Relaxed crystal structures

Zn3MnVN4 (P-43m), relaxed in r2SCAN:
{"group": "P-43m", "cell": {"a": 4.852}, "sites": [["Zn", "3c", 0, 0.5, 0.5], ["Mn", "1a", 0, 0, 0], ["V", "1b", 0.5, 0.5, 0.5], ["N", "4e", 0.2739, 0.2739, 0.2739]]}

Zn3MnVN4 (P31m), relaxed in r2SCAN:
{"group": "P31m", "cell": {"a": 5.635, "c": 11.743}, "sites": [["N", "1a", 0, 0, 0], ["N", "2b", "1/3", "2/3", -0.0123], ["Zn", "3c", 0.3434, 0, 0.0765], ["N", "3c", 0.3497, 0, 0.2454], ["V", "2b", "1/3", "2/3", 0.2948], ["Zn", "1a", 0, 0, 0.2657], ["N", "2b", "1/3", "2/3", 0.4585], ["N", "1a", 0, 0, 0.5288], ["Zn", "3c", 0.6633, 0, 0.494], ["V", "1a", 0, 0, 0.6824], ["Zn", "2b", "1/3", "2/3", 0.7055], ["N", "3c", 0.6883, 0, 0.7276], ["Mn", "3c", 0.6786, 0, 0.9056]]}

Zn3MnVN4 (P-421m), relaxed in r2SCAN:
{"group": "P-42_1m", "cell": {"a": 4.544, "c": 41.151}, "sites": [["Zn", "2a", 0, 0, 0], ["Zn", "4d", 0, 0, 0.1068], ["Zn", "4d", 0, 0, 0.2137], ["Zn", "4d", 0, 0, 0.3205], ["Zn", "4d", 0, 0, 0.4283], ["Zn", "2c", 0, 0.5, 0.4666], ["Zn", "2c", 0, 0.5, 0.5333], ["Zn", "2b", 0, 0, 0.5], ["V", "2c", 0, 0.5, 0.0534], ["Mn", "2c", 0, 0.5, 0.9465], ["Mn", "2c", 0, 0.5, 0.1603], ["V", "2c", 0, 0.5, 0.8397], ["V", "2c", 0, 0.5, 0.2672], ["Mn", "2c", 0, 0.5, 0.7329], ["Mn", "2c", 0, 0.5, 0.3741], ["V", "2c", 0, 0.5, 0.6255], ["N", "4e", 0.2375, 0.7375, 0.0295], ["N", "4e", 0.2626, 0.7626, 0.9226], ["N", "4e", 0.2626, 0.7626, 0.1364], ["N", "4e", 0.2372, 0.7372, 0.8157], ["N", "4e", 0.237, 0.737, 0.2434], ["N", "4e", 0.2629, 0.7629, 0.7086], ["N", "4e", 0.2665, 0.7665, 0.3505], ["N", "4e", 0.2366, 0.7366, 0.6003]]}

Zn2MnVN4 (I-42m), relaxed in r2SCAN:
{"group": "I-42m", "cell": {"a": 4.559, "c": 8.778}, "sites": [["V", "2a", 0, 0, 0], ["Mn", "2b", 0, 0, 0.5], ["Zn", "4d", 0, 0.5, 0.25], ["N", "8i", 0.237, 0.237, 0.1121]]}

Zn3MnVN4 (P-4), relaxed in r2SCAN:
{"group": "P-4", "cell": {"a": 4.48, "c": 42.33}, "sites": [["Zn", "1a", 0, 0, 0], ["Zn", "1b", 0, 0, 0.5], ["Zn", "1c", 0.5, 0.5, 0], ["Zn", "1d", 0.5, 0.5, 0.5], ["Zn", "2e", 0, 0, 0.0713], ["Zn", "2e", 0, 0, 0.2852], ["Zn", "2f", 0.5, 0.5, 0.0713], ["Zn", "2f", 0.5, 0.5, 0.2859], ["Zn", "2g", 0, 0.5, 0.0333], ["Zn", "2g", 0, 0.5, 0.1244], ["Zn", "2g", 0, 0.5, 0.3387], ["Zn", "2g", 0, 0.5, 0.5531], ["Zn", "2g", 0, 0.5, 0.7674], ["Zn", "2g", 0, 0.5, 0.9667], ["Mn", "2e", 0, 0, 0.1788], ["Mn", "2e", 0, 0, 0.3927], ["Mn", "2f", 0.5, 0.5, 0.1788], ["Mn", "2f", 0.5, 0.5, 0.3929], ["V", "2g", 0, 0.5, 0.2322], ["V", "2g", 0, 0.5, 0.4465], ["V", "2g", 0, 0.5, 0.6607], ["V", "2g", 0, 0.5, 0.8751], ["N", "4h", 0.2239, 0.2696, 0.685], ["N", "4h", 0.2249, 0.2702, 0.4708], ["N", "4h", 0.2293, 0.2707, 0.9013], ["N", "4h", 0.2287, 0.2736, 0.2567], ["N", "4h", 0.2317, 0.732, 0.85], ["N", "4h", 0.2349, 0.7357, 0.2057], ["N", "4h", 0.2489, 0.7223, 0.6338], ["N", "4h", 0.2511, 0.7188, 0.4198]]}

ZnMnVN3 (C2221), relaxed in r2SCAN:
{"group": "C222_1", "cell": {"a": 4.538, "b": 13.584, "c": 4.476}, "sites": [["Zn", "4b", 0, 0.0827, 0.25], ["Mn", "4b", 0, 0.7488, 0.25], ["V", "4b", 0, 0.4167, 0.25], ["N", "4a", 0.2818, 0, 0], ["N", "8c", 0.232, 0.3414, 0.0252]]}

Zn3MnVN4 (P21), relaxed in r2SCAN:
{"group": "P2_1", "cell": {"a": 5.499, "b": 5.146, "c": 30.811, "beta": 89.2}, "sites": [["V", "2a", 0.0816, -0.004, 0.0256], ["Zn", "2a", 0.421, 0.5055, 0.0273], ["N", "2a", 0.074, 0.356, 0.0225], ["N", "2a", 0.3877, 0.8963, 0.0256], ["Zn", "2a", 0.5768, 0.0059, 0.0782], ["Zn", "2a", 0.9167, 0.5003, 0.0787], ["N", "2a", 0.5704, 0.3941, 0.083], ["N", "2a", 0.9327, 0.8964, 0.075], ["Mn", "2a", 0.0807, -0.0053, 0.1311], ["V", "2a", 0.4137, 0.5, 0.131], ["N", "2a", 0.1016, 0.3731, 0.1306], ["N", "2a", 0.4083, 0.8513, 0.1311], ["Zn", "2a", 0.578, 0.0024, 0.1831], ["Zn", "2a", 0.9178, 0.4996, 0.1837], ["N", "2a", 0.5648, 0.397, 0.1813], ["N", "2a", 0.9308, 0.895, 0.1869], ["V", "2a", 0.0814, -0.0035, 0.2361], ["Mn", "2a", 0.4146, 0.4949, 0.2358], ["N", "2a", 0.0888, 0.347, 0.2362], ["N", "2a", 0.3946, 0.8696, 0.2362], ["Zn", "2a", 0.5699, -0.0015, 0.2891], ["Zn", "2a", 0.9138, 0.4981, 0.2884], ["N", "2a", 0.5606, 0.3948, 0.291], ["N", "2a", 0.9211, 0.8913, 0.2861], ["Mn", "2a", 1.0712, -0.0078, 0.3397], ["V", "2a", 0.4093, 0.4953, 0.3408], ["N", "2a", 0.0954, 0.3652, 0.3419], ["N", "2a", 0.3933, 0.8482, 0.3423], ["Zn", "2a", 0.5607, -0.0061, 0.3961], ["Mn", "2a", 0.916, 0.4951, 0.3945], ["N", "2a", 0.5733, 0.3849, 0.3884], ["N", "2a", 0.9093, 0.8731, 0.3898], ["Zn", "2a", 0.4093, 0.5273, 0.4398], ["Zn", "2a", 0.4782, 0.9532, 0.4822], ["Zn", "2a", 1.0966, 0.9675, 0.4399], ["Zn", "2a", 1.0331, 0.4058, 0.4814]]}

Zn3MnVN4 (P2), relaxed in r2SCAN:
{"group": "P2", "cell": {"a": 4.441, "b": 42.359, "c": 4.381, "beta": 89.79}, "sites": [["Zn", "1a", 0, 0.0016, 0], ["Zn", "1d", 0.5, 0.001, 0.5], ["N", "2e", 0.2301, 0.0323, 0.7232], ["V", "1b", 0, 0.0575, 0.5], ["Zn", "1c", 0.5, 0.0567, 0], ["N", "2e", 0.2203, 0.0845, 0.2486], ["V", "1a", 0, 0.1117, 0], ["Zn", "1d", 0.5, 0.1115, 0.5], ["N", "2e", 0.2317, 0.1363, 0.7756], ["Zn", "1b", 0, 0.1653, 0.5], ["Zn", "1c", 0.5, 0.1663, 0], ["N", "2e", 0.7315, 0.1956, 0.7237], ["V", "1d", 0.5, 0.2201, 0.5], ["Zn", "1a", 0, 0.22, 0], ["N", "2e", 0.7191, 0.2474, 0.2495], ["V", "1c", 0.5, 0.2746, 0], ["Zn", "1b", 0, 0.2744, 0.5], ["N", "2e", 0.7319, 0.2993, 0.7758], ["Zn", "1a", 0, 0.3292, 0], ["Zn", "1d", 0.5, 0.3281, 0.5], ["N", "2e", 0.2316, 0.3585, 0.7237], ["V", "1b", 0, 0.383, 0.5], ["Zn", "1c", 0.5, 0.3829, 0], ["N", "2e", 0.2191, 0.4103, 0.2495], ["V", "1a", 0, 0.4375, 0], ["Zn", "1d", 0.5, 0.4373, 0.5], ["N", "2e", 0.2321, 0.4622, 0.7759], ["Zn", "1b", 0, 0.491, 0.5], ["Zn", "1c", 0.5, 0.4922, 0], ["N", "2e", 0.7326, 0.5214, 0.7238], ["V", "1d", 0.5, 0.5458, 0.5], ["Zn", "1a", 0, 0.5458, 0], ["N", "2e", 0.7186, 0.5735, 0.2477], ["V", "1c", 0.5, 0.6006, 0], ["Zn", "1b", 0, 0.5997, 0.5], ["N", "2e", 0.7343, 0.6259, 0.7715], ["Zn", "1a", 0, 0.6542, 0], ["Zn", "1d", 0.5, 0.6537, 0.5], ["N", "1a", 0, 0.6999, 0], ["N", "1d", 0.5, 0.6995, 0.5], ["Mn", "1b", 0, 0.7037, 0.5], ["Mn", "1c", 0.5, 0.7037, 0], ["N", "1b", 0, 0.7512, 0.5], ["N", "1c", 0.5, 0.7513, 0], ["Mn", "1a", 0, 0.7497, 0], ["Mn", "1d", 0.5, 0.7496, 0.5], ["N", "1a", 0, 0.7972, 0], ["N", "1d", 0.5, 0.7972, 0.5], ["Mn", "1b", 0, 0.7984, 0.5], ["Mn", "1c", 0.5, 0.7984, 0], ["N", "1b", 0, 0.8463, 0.5], ["N", "1c", 0.5, 0.8463, 0], ["Mn", "1a", 0, 0.8449, 0], ["Mn", "1d", 0.5, 0.8448, 0.5], ["Zn", "1b", 0, 0.8934, 0.5], ["Zn", "1c", 0.5, 0.8935, 0], ["Zn", "1a", 0, 0.9259, 0], ["Zn", "1d", 0.5, 0.9259, 0.5], ["Zn", "1b", 0, 0.9626, 0.5], ["Zn", "1c", 0.5, 0.9637, 0]]}

Zn3MnVN4 (Cm), relaxed in r2SCAN:
{"group": "Cm", "cell": {"a": 5.414, "b": 9.314, "c": 33.103, "beta": 90.83}, "sites": [["N", "2a", 0, 0, 0.003], ["N", "4b", -0.0121, 0.3346, -0.0006], ["V", "2a", 0.0068, 0, 0.0601], ["Zn", "4b", 0.0062, 0.3335, 0.0589], ["N", "2a", 0.321, 0, 0.0839], ["N", "4b", 0.3541, 0.3478, 0.0785], ["V", "2a", 0.3364, 0, 0.1406], ["Zn", "4b", 0.3404, 0.3344, 0.1387], ["N", "2a", 0.0295, 0, 0.1651], ["N", "4b", 0.9955, 0.3472, 0.1582], ["V", "2a", 0.022, 0, 0.2214], ["Zn", "4b", 0.0176, 0.3342, 0.2187], ["N", "2a", 0.3343, 0, 0.2454], ["N", "4b", 0.3653, 0.3466, 0.2386], ["V", "2a", 0.351, 0, 0.3018], ["Zn", "4b", 0.3545, 0.334, 0.2991], ["N", "2a", 0.0428, 0, 0.3257], ["N", "4b", 1.0106, 0.3467, 0.319], ["V", "2a", 0.036, 0, 0.3821], ["Zn", "4b", 0.032, 0.334, 0.3794], ["N", "2a", 0.3483, 0, 0.4061], ["N", "4b", 0.3795, 0.3467, 0.3993], ["V", "2a", 0.365, 0, 0.4625], ["Zn", "4b", 0.3687, 0.3341, 0.4598], ["N", "2a", 0.0569, 0, 0.4865], ["N", "4b", 1.0247, 0.3467, 0.4796], ["V", "2a", 0.0502, 0, 0.5428], ["Zn", "4b", 0.0475, 0.3339, 0.5401], ["N", "2a", 0.3635, 0, 0.5665], ["N", "4b", 0.3942, 0.3463, 0.56], ["V", "2a", 0.3811, 0, 0.6228], ["Zn", "4b", 0.3899, 0.336, 0.6206], ["N", "2a", 0.0815, 0, 0.6455], ["N", "4b", 1.0451, 0.3454, 0.6407], ["Zn", "2a", 0.0734, 0, 0.7035], ["Zn", "4b", 0.0522, 0.3388, 0.6986], ["Zn", "2a", 0.0392, 0, 0.7767], ["Zn", "2a", 0.5713, 0, 0.769], ["Zn", "4b", 0.2836, 0.236, 0.7576], ["Zn", "2a", 0.3553, 0, 0.836], ["Mn", "4b", 0.3485, 0.3288, 0.8333], ["N", "4b", 0.663, 0.3255, 0.8661], ["Mn", "2a", 0.0142, 0, 0.9033], ["Mn", "4b", -0.0055, 0.3283, 0.9035], ["N", "2a", 0.3499, 0, 0.9348], ["N", "4b", 0.3174, 0.3371, 0.938], ["Mn", "2a", 0.6485, 0, 0.973], ["Mn", "4b", 0.6532, 0.3273, 0.9747]]}

Zn3MnVN4 (P1), relaxed in r2SCAN:
{"group": "P1", "cell": {"a": 4.452, "b": 4.45, "c": 11.291, "alpha": 86.47, "beta": 82.46, "gamma": 91.15}, "sites": [["Mn", "1a", 0, 0, 0], ["Mn", "1a", 0.4998, 0.5005, 0], ["N", "1a", 0.1991, 0.7176, 0.1056], ["N", "1a", 0.7298, 0.2485, 0.1054], ["N", "1a", 0.7693, 0.7826, 0.8961], ["N", "1a", 0.2997, 0.2524, 0.8959], ["V", "1a", 0.9311, 0.4668, 0.204], ["Zn", "1a", 0.4301, 0.967, 0.2081], ["V", "1a", 0.5678, 0.0337, 0.7969], ["Zn", "1a", 0.068, 0.5337, 0.7964], ["N", "1a", 0.1242, 0.2255, 0.3019], ["N", "1a", 0.6701, 0.6806, 0.3005], ["N", "1a", 0.3718, 0.8214, 0.7005], ["N", "1a", 0.8279, 0.278, 0.7006], ["Zn", "1a", 0.8909, 0.9082, 0.4099], ["Zn", "1a", 0.3806, 0.4127, 0.4105], ["Zn", "1a", 0.1376, 0.0658, 0.5929], ["Zn", "1a", 0.6368, 0.5643, 0.5928]]}

Zn3MnVN4 (P1), relaxed in r2SCAN:
{"group": "P1", "cell": {"a": 5.396, "b": 5.398, "c": 32.986, "alpha": 88.95, "beta": 88.05, "gamma": 60.67}, "sites": [["Zn", "1a", 0, 0, 0], ["Zn", "1a", 0.0093, 0.5189, 0.9888], ["Zn", "1a", 0.0962, 0.6499, 0.6965], ["Zn", "1a", 0.1113, 0.99, 0.6161], ["Zn", "1a", 0.1296, 0.6523, 0.5357], ["Zn", "1a", 0.1425, 0.993, 0.4554], ["Zn", "1a", 0.1621, 0.6542, 0.3749], ["Zn", "1a", 0.1752, 0.9947, 0.2946], ["Zn", "1a", 0.1961, 0.6585, 0.2141], ["Zn", "1a", 0.2145, 0.9953, 0.1322], ["Zn", "1a", 0.2321, 0.6256, 0.0551], ["Zn", "1a", 0.4411, 0.3219, 0.6163], ["Zn", "1a", 0.4642, 0.0188, 0.9813], ["Zn", "1a", 0.4746, 0.3247, 0.4554], ["Zn", "1a", 0.507, 0.3264, 0.2943], ["Zn", "1a", 0.5258, 0.4939, 0.9894], ["Zn", "1a", 0.5436, 0.3232, 0.1348], ["Zn", "1a", 0.6236, 0.994, 0.0519], ["Zn", "1a", 0.7144, 0.6769, 0.9218], ["Zn", "1a", 0.7669, 0.3184, 0.6946], ["Zn", "1a", 0.7976, 0.3206, 0.5359], ["Zn", "1a", 0.8298, 0.3227, 0.3749], ["Zn", "1a", 0.8542, 0.3685, 0.055], ["Zn", "1a", 0.8669, 0.3233, 0.2142], ["Mn", "1a", 0.06, 0.0244, 0.92], ["Mn", "1a", 0.0684, 0.674, 0.8516], ["Mn", "1a", 0.0788, 0.3041, 0.7789], ["Mn", "1a", 0.3691, 0.3659, 0.9181], ["Mn", "1a", 0.3818, 0.0135, 0.851], ["Mn", "1a", 0.4032, 0.632, 0.7775], ["Mn", "1a", 0.7272, 0.321, 0.8536], ["Mn", "1a", 0.7447, 0.9991, 0.7806], ["V", "1a", 0.4345, 0.9804, 0.6948], ["V", "1a", 0.4673, 0.9833, 0.5332], ["V", "1a", 0.4996, 0.9856, 0.3724], ["V", "1a", 0.5325, 0.9877, 0.2114], ["V", "1a", 0.7736, 0.6602, 0.6138], ["V", "1a", 0.8061, 0.6618, 0.4528], ["V", "1a", 0.8384, 0.6641, 0.2919], ["V", "1a", 0.8737, 0.6655, 0.1313], ["N", "1a", 0.0444, 0.3519, 0.8863], ["N", "1a", 0.0464, 0.0096, 0.8175], ["N", "1a", 0.0667, 0.653, 0.7569], ["N", "1a", 0.0882, 0.6547, 0.5965], ["N", "1a", 0.1211, 0.657, 0.4357], ["N", "1a", 0.1301, 0.9834, 0.6767], ["N", "1a", 0.1532, 0.6596, 0.2749], ["N", "1a", 0.1589, 0.9889, 0.5162], ["N", "1a", 0.1915, 0.9907, 0.3554], ["N", "1a", 0.1953, 0.656, 0.1134], ["N", "1a", 0.2255, 0.9932, 0.1937], ["N", "1a", 0.3966, 0.6739, 0.8863], ["N", "1a", 0.4156, 0.3253, 0.8167], ["N", "1a", 0.4327, 0.2908, 0.6771], ["N", "1a", 0.4337, 0.9605, 0.7519], ["N", "1a", 0.4658, 0.295, 0.5161], ["N", "1a", 0.4694, 0.9692, 0.5897], ["N", "1a", 0.4979, 0.2971, 0.3552], ["N", "1a", 0.5014, 0.9717, 0.4289], ["N", "1a", 0.5323, 0.3004, 0.1952], ["N", "1a", 0.5333, 0.9731, 0.2679], ["N", "1a", 0.5771, 0.9692, 0.1096], ["N", "1a", 0.7236, 0.0164, 0.8906], ["N", "1a", 0.7433, 0.3425, 0.7546], ["N", "1a", 0.7501, 0.6734, 0.6704], ["N", "1a", 0.7814, 0.674, 0.5093], ["N", "1a", 0.7816, 0.3487, 0.5968], ["N", "1a", 0.8138, 0.6764, 0.3485], ["N", "1a", 0.8145, 0.3507, 0.4357], ["N", "1a", 0.8476, 0.3524, 0.2749], ["N", "1a", 0.849, 0.678, 0.1878], ["N", "1a", 0.8798, 0.3512, 0.1132]]}

Zn3MnVN4 (P1), relaxed in r2SCAN:
{"group": "P1", "cell": {"a": 4.431, "b": 42.708, "c": 4.391, "alpha": 88.53, "beta": 90.23, "gamma": 91.49}, "sites": [["Zn", "1a", 0, 0.0016, 0.02], ["Zn", "1a", 0.4991, -0.0006, 0.5202], ["N", "1a", 0.2393, 0.0301, 0.7351], ["N", "1a", 0.7747, 0.0301, 0.2904], ["V", "1a", 0.0132, 0.0549, 0.5065], ["Zn", "1a", 0.5131, 0.0546, 0.0066], ["N", "1a", 0.2395, 0.0817, 0.2489], ["N", "1a", 0.8003, 0.0817, 0.7508], ["V", "1a", 0.0266, 0.1088, -0.0069], ["Zn", "1a", 0.5266, 0.1088, 0.4931], ["N", "1a", 0.2644, 0.1332, 0.7629], ["N", "1a", 0.801, 0.1332, 0.2112], ["Zn", "1a", 0.0399, 0.162, 0.4799], ["Zn", "1a", 0.5402, 0.1631, -0.0204], ["N", "1a", 0.7791, 0.192, 0.6964], ["N", "1a", 0.3157, 0.192, 0.2484], ["V", "1a", 0.5534, 0.2164, 0.4663], ["Zn", "1a", 0.0534, 0.2164, -0.0337], ["N", "1a", 0.7793, 0.2434, 0.2094], ["N", "1a", 0.341, 0.2434, 0.7098], ["V", "1a", 0.5669, 0.2704, -0.0471], ["Zn", "1a", 0.0669, 0.2705, 0.4529], ["N", "1a", 0.8047, 0.2949, 0.7229], ["N", "1a", 0.3413, 0.2949, 0.1707], ["Zn", "1a", 0.0804, 0.3247, -0.0606], ["Zn", "1a", 0.5801, 0.3236, 0.4397], ["N", "1a", 0.3194, 0.3536, 0.6561], ["N", "1a", 0.8559, 0.3536, 0.2082], ["V", "1a", 0.0937, 0.3781, 0.4261], ["Zn", "1a", 0.5937, 0.3781, -0.0739], ["N", "1a", 0.3196, 0.4051, 0.1692], ["N", "1a", 0.8813, 0.4051, 0.6695], ["V", "1a", 0.1072, 0.4321, -0.0873], ["Zn", "1a", 0.6072, 0.4321, 0.4127], ["N", "1a", 0.3451, 0.4565, 0.6828], ["N", "1a", 0.8815, 0.4565, 0.1304], ["Zn", "1a", 0.1204, 0.4852, 0.3994], ["Zn", "1a", 0.6207, 0.4864, -0.1008], ["N", "1a", 0.8606, 0.5153, 0.6161], ["N", "1a", 0.3953, 0.5153, 0.1678], ["V", "1a", 0.634, 0.5396, 0.3859], ["Zn", "1a", 0.134, 0.5397, -0.1141], ["N", "1a", 0.8595, 0.567, 0.1273], ["N", "1a", 0.4221, 0.567, 0.6309], ["V", "1a", 0.6475, 0.594, -0.1276], ["Zn", "1a", 0.1473, 0.5933, 0.3727], ["N", "1a", 0.8873, 0.619, 0.6385], ["N", "1a", 0.4201, 0.619, 0.0939], ["Zn", "1a", 0.1608, 0.6473, -0.141], ["Zn", "1a", 0.6614, 0.6468, 0.3585], ["N", "1a", 0.1735, 0.6926, -0.1538], ["N", "1a", 0.6734, 0.6922, 0.3463], ["Mn", "1a", 0.1742, 0.6964, 0.3454], ["Mn", "1a", 0.6745, 0.6965, -0.1546], ["N", "1a", 0.1862, 0.7436, 0.3336], ["N", "1a", 0.6863, 0.7437, -0.1666], ["Mn", "1a", 0.1859, 0.7421, -0.166], ["Mn", "1a", 0.6857, 0.742, 0.3339], ["N", "1a", 0.1979, 0.7894, -0.1775], ["N", "1a", 0.6973, 0.7894, 0.3217], ["Mn", "1a", 0.1981, 0.7905, 0.3208], ["Mn", "1a", 0.6977, 0.7905, -0.1771], ["N", "1a", 0.2093, 0.8378, 0.3129], ["N", "1a", 0.71, 0.8379, -0.1929], ["Mn", "1a", 0.2087, 0.8365, -0.1939], ["Mn", "1a", 0.7098, 0.8365, 0.3147], ["Zn", "1a", 0.2268, 0.8848, 0.2467], ["Zn", "1a", 0.7153, 0.8848, 0.8506], ["Zn", "1a", 0.221, 0.9171, -0.2624], ["Zn", "1a", 0.7375, 0.9171, 0.3432], ["Zn", "1a", 0.2511, 0.9536, 0.2352], ["Zn", "1a", 0.7265, 0.9536, 0.8269]]}

Zn3MnVN4 (C2), relaxed in r2SCAN:
{"group": "C2", "cell": {"a": 4.502, "b": 84.658, "c": 4.501, "beta": 90.03}, "sites": [["Zn", "2a", 0, 0, 0], ["Zn", "2a", 0, 0.0535, 0], ["Zn", "2a", 0, 0.1584, 0], ["Zn", "2a", 0, 0.4205, 0], ["Zn", "2a", 0, 0.4739, 0], ["Zn", "2a", 0, 0.5795, 0], ["Zn", "2a", 0, 0.6331, 0], ["Zn", "2a", 0, 0.7386, 0], ["Zn", "2a", 0, 0.8944, 0], ["Zn", "2b", 0, 0.0267, 0.5], ["Zn", "2b", 0, 0.0801, 0.5], ["Zn", "2b", 0, 0.2364, 0.5], ["Zn", "2b", 0, 0.4472, 0.5], ["Zn", "2b", 0, 0.5006, 0.5], ["Zn", "2b", 0, 0.6063, 0.5], ["Zn", "2b", 0, 0.6607, 0.5], ["Zn", "2b", 0, 0.8677, 0.5], ["Zn", "2b", 0, 0.9211, 0.5], ["Zn", "4c", 0.2414, 0.6827, 0.1718], ["Zn", "4c", 0.2462, 0.2141, 0.8312], ["Zn", "4c", 0.2479, 0.1987, 0.3384], ["Mn", "2a", 0, 0.2632, 0], ["Mn", "2a", 0, 0.3145, 0], ["Mn", "2a", 0, 0.7892, 0], ["Mn", "2a", 0, 0.8406, 0], ["Mn", "2b", 0, 0.2891, 0.5], ["Mn", "2b", 0, 0.3412, 0.5], ["Mn", "2b", 0, 0.7639, 0.5], ["Mn", "2b", 0, 0.8152, 0.5], ["V", "2a", 0, 0.1064, 0], ["V", "2a", 0, 0.3677, 0], ["V", "2a", 0, 0.5269, 0], ["V", "2a", 0, 0.9473, 0], ["V", "2b", 0, 0.1328, 0.5], ["V", "2b", 0, 0.3943, 0.5], ["V", "2b", 0, 0.5533, 0.5], ["V", "2b", 0, 0.9738, 0.5], ["N", "4c", 0.2185, 0.381, 0.7497], ["N", "4c", 0.2191, 0.1197, 0.7509], ["N", "4c", 0.219, 0.5401, 0.7498], ["N", "4c", 0.219, 0.9606, 0.7498], ["N", "4c", 0.227, 0.2513, 0.2398], ["N", "4c", 0.2278, 0.8023, 0.7288], ["N", "4c", 0.2299, 0.276, 0.7745], ["N", "4c", 0.2307, 0.0944, 0.2229], ["N", "4c", 0.231, 0.4063, 0.2771], ["N", "4c", 0.2306, 0.5148, 0.2225], ["N", "4c", 0.2307, 0.5654, 0.2773], ["N", "4c", 0.2306, 0.9353, 0.2225], ["N", "4c", 0.2307, 0.9859, 0.2773], ["N", "4c", 0.2335, 0.3555, 0.2231], ["N", "4c", 0.2338, 0.1451, 0.2816], ["N", "4c", 0.2361, 0.8269, 0.2709]]}

Zn3MnVN4 (Pmn21), relaxed in r2SCAN:
{"group": "Pmn2_1", "cell": {"a": 3.156, "b": 30.122, "c": 4.515}, "sites": [["Zn", "2a", 0, 0.0164, 0], ["Zn", "2a", 0, 0.1031, 0.1322], ["Zn", "2a", 0, 0.2122, 0.1449], ["Zn", "2a", 0, 0.6305, 0.147], ["Zn", "2a", 0, 0.7354, 0.1476], ["Zn", "2a", 0, 0.9372, 0.1964], ["Mn", "2a", 0, 0.4244, 0.1488], ["Mn", "2a", 0, 0.5245, 0.1136], ["V", "2a", 0, 0.3175, 0.1406], ["V", "2a", 0, 0.8398, 0.1387], ["N", "2a", 0, 0.1595, 0.8624], ["N", "2a", 0, 0.2695, 0.9172], ["N", "2a", 0, 0.3664, 0.9206], ["N", "2a", 0, 0.4755, 0.8489], ["N", "2a", 0, 0.5763, 0.8948], ["N", "2a", 0, 0.6832, 0.8631], ["N", "2a", 0, 0.792, 0.9159], ["N", "2a", 0, 0.8881, 0.9124]]}

Zn3MnVN4 (Cmc21), relaxed in r2SCAN:
{"group": "Cmc2_1", "cell": {"a": 3.176, "b": 118.888, "c": 4.51}, "sites": [["Zn", "4a", 0, 0.0127, 0.5], ["Zn", "4a", 0, 0.4939, 0.4936], ["Zn", "4a", 0, 0.0236, 0.0191], ["Zn", "4a", 0, 0.4674, 0.1562], ["Zn", "4a", 0, 0.0445, 0.1314], ["V", "4a", 0, 0.4416, 0.1363], ["Zn", "4a", 0, 0.0716, 0.1442], ["Zn", "4a", 0, 0.4151, 0.1457], ["V", "4a", 0, 0.0982, 0.1388], ["Zn", "4a", 0, 0.3885, 0.1452], ["Zn", "4a", 0, 0.1247, 0.145], ["V", "4a", 0, 0.362, 0.1386], ["Zn", "4a", 0, 0.1514, 0.1448], ["Zn", "4a", 0, 0.3355, 0.1455], ["V", "4a", 0, 0.1779, 0.1387], ["Zn", "4a", 0, 0.3089, 0.1441], ["Mn", "4a", 0, 0.205, 0.1377], ["Mn", "4a", 0, 0.2825, 0.116], ["Mn", "4a", 0, 0.2306, 0.1176], ["Mn", "4a", 0, 0.2571, 0.1379], ["N", "4a", 0, 0.4537, 0.9079], ["N", "4a", 0, 0.0583, 0.8589], ["N", "4a", 0, 0.4295, 0.9143], ["N", "4a", 0, 0.086, 0.9148], ["N", "4a", 0, 0.4018, 0.86], ["N", "4a", 0, 0.1103, 0.9144], ["N", "4a", 0, 0.3741, 0.9141], ["N", "4a", 0, 0.138, 0.8599], ["N", "4a", 0, 0.3499, 0.9139], ["N", "4a", 0, 0.1658, 0.9139], ["N", "4a", 0, 0.3222, 0.8598], ["N", "4a", 0, 0.1902, 0.9158], ["N", "4a", 0, 0.2949, 0.8987], ["N", "4a", 0, 0.2176, 0.8317], ["N", "4a", 0, 0.2703, 0.8722], ["N", "4a", 0, 0.2444, 0.8682]]}
